Relaxed point defects in CuHgHfNaO4 (P2/m)

Each is one defect in a periodic cell, named by the atoms that it adds and removes. Nearby atoms may have rearranged, and its site needn't be the most stable one. Unless it was free, the lattice is the bulk crystal's, which may come from another functional.

Ni in place of one Cu atom (Cu7Hf8Hg8Na8NiO32, charge +1, atomic moments summing to 2 μB), loosely relaxed in r2SCAN:
64
Lattice="-4.1568 6.5475 -5.9388 -4.1568 -6.5475 -5.9388 -7.8778 6.5475 5.8031" pbc="T T T"
O -8.519 0 -10.147
Hf -9.281 1.682 -8.898
O -7.484 -1.618 -7.952
O -7.483 1.618 -7.951
O -10.011 3.28 -7.821
Hg -7.169 -1.623 -5.993
Hg -7.167 1.623 -5.993
Cu -10.175 3.272 -6.005
Hg -13.144 4.898 -6.04
Hg -7.204 4.897 -5.974
Cu -4.158 0.002 -5.937
O -10.358 -0.001 -4.184
O -10.34 3.28 -4.189
O -10.349 6.548 -4.188
O -4.353 -3.282 -4.124
O -4.34 0.001 -4.122
O -4.354 3.282 -4.124
O -12.855 4.9 -4.086
O -12.856 8.195 -4.087
O -6.86 -1.64 -4.039
O -6.86 1.639 -4.039
O -6.85 4.923 -4.029
O -6.849 8.173 -4.029
Hf -11.068 1.677 -3.116
Hf -11.098 4.927 -3.053
Na -14.078 6.547 -3.094
Hf -11.099 8.169 -3.053
Na -2.079 -3.274 -2.971
Hf -5.094 -1.627 -3.023
Na -8.089 -0.001 -3.035
Na -2.112 0.001 -2.98
Hf -5.094 1.627 -3.022
Na -8.096 3.274 -3.037
Na -2.079 3.274 -2.971
Hf -5.124 4.866 -2.96
Na -8.103 6.549 -3.041
O -9.343 -1.625 -2.045
O -3.336 -1.648 -1.989
O -9.342 1.623 -2.047
O -3.337 1.648 -1.989
O -11.836 3.266 -1.956
O -9.332 4.91 -2.036
O -9.332 8.187 -2.037
O -11.837 9.829 -1.955
O -5.84 0 -1.892
O -5.854 3.269 -1.882
O -11.854 6.548 -1.949
O -5.832 6.548 -1.894
Cu -6.016 0 -0.07
Hg -8.988 1.65 -0.102
Cu -12.034 3.288 -0.138
Cu -6.018 3.277 -0.067
Hg -9.023 4.926 -0.082
Cu -6.017 6.547 -0.069
Hg -9.024 8.17 -0.082
Cu -12.034 9.805 -0.138
Ni -0.001 0.001 0.001
Hg -3.047 1.65 -0.035
O -6.183 3.268 1.749
O -8.708 4.93 1.877
O -8.708 8.166 1.876
Hf -6.911 4.87 2.823
Na -3.939 3.274 2.901
O -7.674 6.547 4.075

Ni in place of one Cu atom (Cu7Hf8Hg8Na8NiO32, charge +3, atomic moments summing to 3.9 μB), loosely relaxed in r2SCAN:
64
Lattice="-4.1568 6.5475 -5.9388 -4.1568 -6.5475 -5.9388 -7.8778 6.5475 5.8031" pbc="T T T"
O -8.52 0.001 -10.154
Hf -9.282 1.676 -8.9
O -7.496 -1.62 -7.947
O -7.495 1.619 -7.947
O -10.015 3.277 -7.814
Hg -7.179 -1.624 -5.993
Hg -7.179 1.624 -5.993
Cu -10.175 3.277 -6.005
Hg -13.159 4.9 -6.035
Hg -7.19 4.9 -5.977
Ni -4.158 -6.545 -5.938
Cu -4.158 0.002 -5.937
O -10.349 -0.001 -4.195
O -10.335 3.278 -4.196
O -10.342 6.547 -4.2
O -4.348 -3.277 -4.134
O -4.333 0.001 -4.133
O -4.348 3.277 -4.135
O -12.845 4.903 -4.09
O -12.846 8.193 -4.092
O -6.846 -1.637 -4.047
O -6.846 1.638 -4.046
O -6.84 4.92 -4.037
O -6.838 8.176 -4.037
Hf -11.066 1.671 -3.114
Hf -11.096 4.924 -3.06
Na -14.084 6.547 -3.095
Hf -11.096 8.171 -3.062
Na -2.079 -3.274 -2.971
Hf -5.095 -1.628 -3.015
Na -8.09 -0.001 -3.033
Na -2.106 0.002 -2.979
Hf -5.096 1.628 -3.013
Na -8.096 3.274 -3.037
Na -2.079 3.274 -2.971
Hf -5.126 4.873 -2.963
Na -8.101 6.549 -3.043
O -9.354 -1.628 -2.037
O -3.346 -1.646 -1.985
O -9.352 1.626 -2.04
O -3.346 1.646 -1.984
O -9.346 4.91 -2.027
O -9.346 8.185 -2.03
O -5.847 0 -1.879
O -11.841 3.27 -1.944
O -5.858 3.271 -1.876
O -11.861 6.548 -1.938
O -5.841 6.547 -1.883
O -11.842 9.823 -1.944
Cu -6.016 -0.002 -0.07
Hg -9.002 1.647 -0.099
Cu -12.034 3.292 -0.137
Cu -6.019 3.275 -0.067
Hg -9.012 4.924 -0.081
Cu -6.017 6.545 -0.069
Hg -9.013 8.171 -0.083
Cu -12.035 9.799 -0.138
Hg -3.032 1.648 -0.038
O -6.179 3.271 1.742
O -8.697 4.929 1.873
O -8.696 8.168 1.871
Hf -6.91 4.876 2.827
Na -3.94 3.274 2.901
O -7.674 6.548 4.081

Ni in place of one Cu atom (Cu7Hf8Hg8Na8NiO32, charge -1, atomic moments summing to 1.9 μB), loosely relaxed in r2SCAN:
64
Lattice="-4.1568 6.5475 -5.9388 -4.1568 -6.5475 -5.9388 -7.8778 6.5475 5.8031" pbc="T T T"
O -8.462 0.036 -10.059
Na -6.269 0.002 -8.88
Hf -9.276 1.64 -8.926
O -7.508 -1.638 -7.924
O -7.494 1.661 -7.929
O -10.073 3.239 -7.829
Hg -6.262 4.985 -6.151
Ni -16.175 6.543 -6.057
Hg -7.195 -1.642 -5.975
Cu -10.168 0.013 -6.006
Hg -7.192 1.726 -5.975
Cu -10.241 3.24 -6.015
Hg -13.185 4.899 -6.037
Cu -4.198 -3.306 -5.944
Cu -4.204 -0.006 -5.939
Cu -4.158 3.286 -5.932
O -10.359 -0.005 -4.189
O -10.396 3.274 -4.192
O -10.4 6.531 -4.193
O -4.393 -3.292 -4.134
O -4.388 -0.002 -4.129
O -4.311 3.233 -4.098
O -12.914 4.899 -4.075
O -12.899 8.198 -4.08
O -6.899 -1.649 -4.023
O -6.881 1.659 -4.023
O -6.878 8.141 -4.02
O -6.887 4.898 -3.946
Hf -11.107 1.638 -3.082
Na -8.127 3.299 -3.084
Hf -11.141 4.906 -3.067
Na -8.131 6.507 -3.088
Hf -11.122 8.17 -3.071
Na -2.133 -3.246 -2.962
Hf -5.1 -1.646 -2.957
Na -8.096 0.004 -3.049
Na -2.162 -0.047 -2.984
Hf -5.116 1.627 -3
Na -2.125 3.256 -2.956
Hf -5.165 4.891 -3.044
Na -8.096 9.794 -3.047
O -9.322 -1.647 -2.056
O -9.34 1.654 -2.062
O -9.351 8.152 -2.052
O -3.443 -1.665 -1.98
O -3.34 1.6 -1.992
O -11.879 3.257 -1.96
O -9.391 4.903 -2.031
O -11.887 6.543 -1.954
O -11.808 9.807 -1.959
O -5.911 0.014 -1.893
O -5.836 3.251 -1.87
O -5.831 6.554 -1.875
Cu -6.084 0.013 -0.078
Hg -9.054 1.637 -0.1
Cu -6.011 3.245 -0.062
Hg -9.043 4.906 -0.085
Hg -9.039 8.157 -0.095
Hg -3.039 1.535 -0.036
O -6.2 3.261 1.754
O -8.712 4.912 1.869
O -8.737 8.144 1.867
Hf -6.928 4.895 2.862
O -7.615 6.549 4.02

Ni in place of one Cu atom (Cu7Hf8Hg8Na8NiO32, charge -3), relaxed in r2SCAN:
64
Lattice="-4.1568 6.5475 -5.9388 -4.1568 -6.5475 -5.9388 -7.8778 6.5475 5.8031" pbc="T T T"
O -8.527 0.023 -10.022
Na -6.234 0.031 -8.865
Hf -9.293 1.614 -8.932
Na -6.232 3.269 -8.896
O -7.509 -1.633 -7.916
O -7.498 1.666 -7.928
O -10.086 3.24 -7.832
Hg -6.196 5.156 -6.22
Hg -7.22 -1.645 -5.96
Hg -7.183 1.725 -5.977
Cu -10.266 3.247 -6.02
Hg -13.328 5.019 -6.021
Cu -4.197 -3.329 -5.94
Cu -4.165 -0.018 -5.942
O -10.36 -0.006 -4.21
O -10.427 3.3 -4.21
O -10.352 6.519 -4.193
O -4.416 -3.291 -4.121
O -4.344 -0.027 -4.126
O -4.285 3.227 -4.11
O -12.929 4.928 -4.059
O -12.766 8.279 -4.121
O -6.897 -1.623 -4.007
O -6.828 1.646 -4.038
O -6.899 8.16 -4.009
O -6.891 4.848 -3.945
Hf -11.144 4.907 -3.1
Hf -5.166 4.889 -3.094
Na -8.131 6.484 -3.088
Hf -11.122 8.191 -3.123
Na -8.073 0.048 -2.969
Hf -11.042 1.639 -2.98
Hf -5.074 1.624 -2.994
Na -8.107 3.267 -3.041
Na -2.089 3.264 -2.964
Na -8.098 9.809 -3.027
Hf -5.087 -1.66 -2.947
O -9.309 -1.635 -2.078
O -9.317 1.689 -2.127
O -9.314 8.152 -2.056
O -3.291 1.597 -2.017
O -11.918 3.305 -1.965
O -9.392 4.885 -2.046
O -11.87 6.556 -1.955
O -11.787 9.831 -1.961
O -3.443 -1.735 -1.949
O -5.859 0.017 -1.889
O -5.788 3.225 -1.873
O -5.851 6.547 -1.877
Cu -6.021 0.012 -0.07
Cu -5.93 3.243 -0.06
Hg -9.049 4.808 -0.104
Cu -6.025 6.559 -0.074
Hg -8.994 8.181 -0.102
Cu -11.988 9.904 -0.136
Ni -12.024 13.063 -0.134
Hg -2.967 1.522 -0.049
Hg -10.007 1.385 0.148
O -6.111 3.28 1.751
O -8.711 4.871 1.844
O -8.708 8.163 1.854
Hf -6.907 4.916 2.84
Na -9.981 6.498 2.793
O -7.664 6.498 3.948

Ni in place of one Cu atom (Cu7Hf8Hg8Na8NiO32, charge -2, atomic moments summing to 0.8 μB), relaxed in r2SCAN:
64
Lattice="-4.1568 6.5475 -5.9388 -4.1568 -6.5475 -5.9388 -7.8778 6.5475 5.8031" pbc="T T T"
O -8.498 0.014 -10.03
Na -6.231 0.015 -8.862
Hf -9.274 1.621 -8.935
Na -6.239 3.269 -8.904
O -7.499 -1.637 -7.898
O -7.491 1.656 -7.923
O -10.049 3.245 -7.826
Hg -6.282 5.126 -6.141
Hg -7.188 1.704 -5.971
Cu -10.245 3.247 -6.014
Hg -13.267 4.964 -6.025
Cu -4.178 -3.34 -5.935
Hg -7.187 -1.639 -5.945
Cu -4.165 -0.018 -5.94
O -10.366 -0.01 -4.2
O -10.411 3.284 -4.2
O -10.367 6.518 -4.194
O -4.376 -3.283 -4.113
O -4.339 -0.019 -4.122
O -4.293 3.245 -4.114
O -12.919 4.919 -4.066
O -12.824 8.225 -4.132
O -6.863 -1.625 -3.991
O -6.841 1.645 -4.027
O -6.863 4.862 -3.985
O -6.879 8.169 -4.018
Hf -11.133 4.904 -3.088
Hf -5.129 4.898 -3.055
Na -8.132 6.5 -3.104
Hf -11.149 8.182 -3.132
Na -8.077 0.034 -2.966
Hf -11.08 1.632 -3.018
Hf -5.08 1.628 -2.997
Na -8.105 3.268 -3.04
Na -2.087 3.266 -2.967
Na -8.102 9.812 -3.033
Hf -5.062 -1.652 -2.938
O -9.331 -1.639 -2.064
O -9.345 1.674 -2.088
O -9.373 4.888 -2.055
O -9.349 8.158 -2.077
O -3.297 1.611 -2.012
O -11.914 3.289 -1.962
O -11.873 6.546 -1.955
O -11.832 9.819 -1.966
O -3.388 -1.692 -1.938
O -5.845 0.018 -1.885
O -5.8 3.243 -1.878
O -5.845 6.547 -1.881
Cu -6.023 0.005 -0.069
Hg -2.979 1.57 -0.051
Cu -5.958 3.258 -0.063
Hg -9.034 4.829 -0.109
Cu -6.026 6.552 -0.071
Hg -9.021 8.172 -0.124
Cu -12.021 9.897 -0.142
Ni -12.033 13.074 -0.135
Hg -9.926 1.412 0.068
O -6.157 3.28 1.749
O -8.719 4.879 1.842
O -8.713 8.167 1.831
Hf -6.932 4.91 2.849
Na -9.983 6.516 2.788
O -7.703 6.511 3.956

Ni in place of one Cu atom (Cu7Hf8Hg8Na8NiO32, charge +2, atomic moments summing to 3 μB), loosely relaxed in r2SCAN:
64
Lattice="-4.1568 6.5475 -5.9388 -4.1568 -6.5475 -5.9388 -7.8778 6.5475 5.8031" pbc="T T T"
O -8.524 0 -10.121
Hf -9.264 1.656 -8.929
O -7.487 -1.622 -7.937
O -7.486 1.621 -7.938
O -10.006 3.271 -7.819
Hg -7.15 -1.629 -5.988
Hg -7.149 1.629 -5.989
Cu -10.174 3.268 -6.006
Hg -13.178 4.906 -6.041
Hg -7.17 4.907 -5.973
Cu -4.156 -3.317 -5.939
Cu -4.157 0.001 -5.939
Cu -4.157 3.315 -5.94
O -10.345 0 -4.195
O -10.342 3.271 -4.194
O -10.35 6.547 -4.194
O -4.347 -3.282 -4.129
O -4.333 0.001 -4.128
O -4.348 3.283 -4.129
O -12.849 4.902 -4.094
O -12.85 8.193 -4.095
O -6.849 -1.639 -4.036
O -6.849 1.64 -4.037
O -6.851 4.92 -4.026
O -6.85 8.176 -4.027
Hf -11.085 1.654 -3.084
Na -14.087 6.546 -3.097
Na -2.079 -3.274 -2.971
Hf -5.084 -1.631 -3.03
Na -8.086 -0.001 -3.032
Na -2.104 0.002 -2.977
Hf -5.084 1.632 -3.03
Na -8.096 3.274 -3.038
Na -2.079 3.274 -2.97
Hf -11.107 4.918 -3.045
Hf -5.107 4.891 -2.992
Na -8.106 6.548 -3.043
Hf -11.108 8.177 -3.045
O -9.342 -1.628 -2.048
O -3.342 -1.645 -1.981
O -9.341 1.628 -2.049
O -3.342 1.646 -1.981
O -9.342 4.909 -2.038
O -9.343 8.186 -2.04
O -5.841 0 -1.883
O -11.843 3.265 -1.947
O -5.85 3.277 -1.881
O -11.859 6.548 -1.947
O -5.846 6.548 -1.881
O -11.844 9.83 -1.948
Cu -6.017 -0.001 -0.069
Hg -9.022 1.641 -0.103
Cu -6.018 3.282 -0.068
Hg -9.042 4.92 -0.086
Cu -6.017 6.547 -0.069
Hg -9.042 8.177 -0.087
Ni 0 0.001 0
Hg -3.014 1.641 -0.034
O -6.186 3.277 1.745
O -8.706 4.927 1.863
O -8.705 8.17 1.862
Na -3.939 3.274 2.901
Hf -6.928 4.893 2.855
O -7.668 6.548 4.048

Ni in place of one Cu atom (Cu15Hf16Hg16Na16NiO64, atomic moments summing to 1 μB), loosely relaxed in r2SCAN:
128
Lattice="0 13.095 0 -12.0346 6.5475 -0.1357 -3.721 6.5475 11.7419" pbc="T T T"
Cu -6.017 3.274 -0.068
Cu -6.016 6.548 -0.067
Hg -9.037 8.185 -0.098
Cu -6.017 9.821 -0.068
Hg -9.026 11.458 -0.101
Cu -6.018 13.095 -0.068
Hg -9.025 14.733 -0.101
Hg -9.041 18.008 -0.098
Ni 0 0 0.001
Cu 0 3.243 0
Hg -3.009 4.909 -0.034
Cu 0 6.547 0
Hg -3.009 8.185 -0.034
Cu 0 9.851 0
O -12.22 9.821 1.685
O -12.218 13.094 1.682
O -6.201 13.094 1.75
O -12.22 16.366 1.685
O -12.233 19.641 1.655
O -6.199 6.547 1.751
O -6.199 9.82 1.75
O -6.2 16.368 1.75
O -2.701 4.91 1.921
O -8.719 8.186 1.854
O -2.701 8.184 1.921
O -8.72 11.458 1.853
O -2.7 11.459 1.921
O -8.72 14.732 1.853
O -2.702 14.729 1.921
O -8.72 18.007 1.855
Na -9.942 6.55 2.843
Na -9.958 9.821 2.834
Na -9.957 13.095 2.835
Na -9.958 16.369 2.834
Hf -0.937 1.647 2.935
Na -3.941 3.273 2.899
Hf -6.947 4.91 2.866
Hf -0.931 4.913 2.933
Na -3.94 6.546 2.901
Hf -6.947 8.185 2.866
Hf -0.93 8.182 2.933
Na -3.94 9.82 2.899
Hf -0.935 11.447 2.936
Hf -6.949 11.458 2.866
Na -3.94 13.093 2.898
Hf -6.949 14.732 2.866
O -11.199 8.179 3.809
O -11.196 11.457 3.817
O -11.196 14.732 3.817
O -11.197 18.011 3.809
O -5.177 4.909 3.886
O -5.177 8.184 3.886
O -5.177 11.457 3.882
O -5.176 14.73 3.881
O -7.694 6.549 3.986
O -7.696 9.822 3.985
O -7.696 13.096 3.985
O -1.674 13.095 4.048
O -7.696 16.37 3.985
O -1.681 3.275 4.054
O -1.679 6.548 4.056
O -1.68 9.821 4.054
Cu -13.892 19.642 5.731
Hg -4.87 4.915 5.841
Cu -7.878 6.548 5.803
Hg -4.871 8.179 5.84
Cu -7.878 9.82 5.803
Hg -10.885 11.458 5.771
Hg -4.871 11.458 5.836
Cu -7.878 13.094 5.803
Hg -10.885 14.732 5.771
Hg -4.871 14.731 5.835
Cu -7.878 16.37 5.803
Hg -10.885 18.011 5.766
Hg -10.886 21.275 5.766
Cu -1.86 3.273 5.872
Cu -1.864 6.547 5.875
Cu -1.861 9.821 5.871
O -14.077 19.642 7.549
O -8.06 9.82 7.621
O -14.081 13.095 7.558
O -8.06 13.094 7.621
O -14.076 16.369 7.553
O -8.06 16.368 7.622
O -8.062 19.642 7.621
O -14.075 22.915 7.554
O -10.579 11.46 7.725
O -10.579 14.733 7.725
O -10.579 18.006 7.72
O -10.578 21.281 7.72
O -4.559 8.179 7.797
O -4.559 11.458 7.79
O -4.559 14.733 7.79
O -4.557 18.011 7.798
Hf -8.808 8.185 8.741
Na -11.814 9.822 8.707
Hf -8.807 11.458 8.741
Na -11.816 13.097 8.709
Hf -14.82 14.741 8.67
Hf -8.807 14.732 8.74
Na -11.815 16.37 8.707
Hf -8.809 18.005 8.74
Na -11.816 19.644 8.705
Hf -14.818 24.544 8.671
Na -5.798 9.821 8.772
Hf -2.791 11.461 8.809
Na -5.798 13.095 8.772
Hf -2.791 14.73 8.809
Na -5.798 16.368 8.772
Na -5.813 19.64 8.764
O -13.054 11.461 9.685
O -13.056 14.73 9.686
O -13.054 18.006 9.686
O -13.054 21.279 9.686
O -7.035 8.183 9.752
O -7.036 11.457 9.753
O -7.036 14.731 9.754
O -7.036 18.004 9.752
O -9.556 9.822 9.856
O -3.536 9.823 9.921
O -9.555 13.096 9.857
O -3.538 13.096 9.924
O -9.556 16.37 9.857
O -3.535 16.369 9.921
O -9.556 19.643 9.856
O -3.523 6.549 9.953
Hg -6.714 8.182 11.704
Hg -6.718 18.005 11.705
